Relaxed crystal structures

IrV2O6 (P21/c), relaxed in r2SCAN:
{"group": "P2_1/c", "cell": {"a": 7.395, "b": 4.564, "c": 5.404, "beta": 94.31}, "sites": [["Ir", "2a", 0, 0, 0], ["V", "4e", 0.3338, 0.0047, 0.38], ["O", "4e", 0.8896, 0.321, 0.1849], ["O", "4e", 0.2419, 0.3017, 0.5519], ["O", "4e", 0.5674, 0.2973, 0.8621]]}

Bi4Ru3IrO14 (R-3m), relaxed in r2SCAN:
{"group": "R-3m", "cell": {"a": 7.328, "c": 17.759}, "sites": [["Ir", "3a", 0, 0, 0], ["Ru", "9d", 0.5, 0, 0.5], ["Bi", "3b", 0, 0, 0.5], ["Bi", "9e", 0.5, 0, 0], ["O", "6c", 0, 0, 0.3742], ["O", "18h", 0.1352, 0.8648, 0.192], ["O", "18h", 0.8632, 0.1368, 0.0568]]}

IrV3O8 (Imm2), relaxed in r2SCAN:
{"group": "Imm2", "cell": {"a": 6.319, "b": 6.416, "c": 5.961}, "sites": [["Ir", "2a", 0, 0, 0], ["V", "2a", 0, 0, 0.4983], ["V", "2b", 0, 0.5, 0.2124], ["V", "2b", 0, 0.5, 0.7126], ["O", "4c", 0.1977, 0, 0.7406], ["O", "4c", 0.2087, 0, 0.2585], ["O", "4d", 0, 0.3024, 0.0089], ["O", "4d", 0, 0.3039, 0.482]]}

IrMo2O6 (P42/mnm), relaxed in SCAN:
{"group": "P4_2/mnm", "cell": {"a": 4.768, "c": 8.628}, "sites": [["Ir", "2a", 0, 0, 0], ["Mo", "4e", 0, 0, 0.3488], ["O", "4f", 0.284, 0.284, 0], ["O", "8j", 0.2927, 0.2927, 0.329]]}

RbRu2O6 (Fd-3m), relaxed in r2SCAN:
{"group": "Fd-3m", "origin": 2, "cell": {"a": 10.074}, "sites": [["Rb", "8b", 0.375, 0.375, 0.375], ["Ru", "16c", 0, 0, 0], ["O", "48f", 0.3162, 0.125, 0.125]]}

CrIr2O6 (P42/mnm), relaxed in r2SCAN+U:
{"group": "P4_2/mnm", "cell": {"a": 4.481, "c": 9.282}, "sites": [["Cr", "2a", 0, 0, 0], ["Ir", "4e", 0, 0, 0.3323], ["O", "4f", 0.307, 0.307, 0], ["O", "8j", 0.3058, 0.3058, 0.3357]]}

La2RuIrO7 (Imma), relaxed in SCAN:
{"group": "Imma", "cell": {"a": 7.373, "b": 7.421, "c": 10.481}, "sites": [["Ru", "4a", 0, 0, 0], ["Ir", "4c", 0.25, 0.25, 0.25], ["La", "4b", 0, 0, 0.5], ["La", "4d", 0.25, 0.25, 0.75], ["O", "4e", 0, 0.25, 0.624], ["O", "4e", 0, 0.25, 0.3264], ["O", "4e", 0, 0.25, 0.9227], ["O", "16j", 0.2034, 0.4536, 0.1252]]}
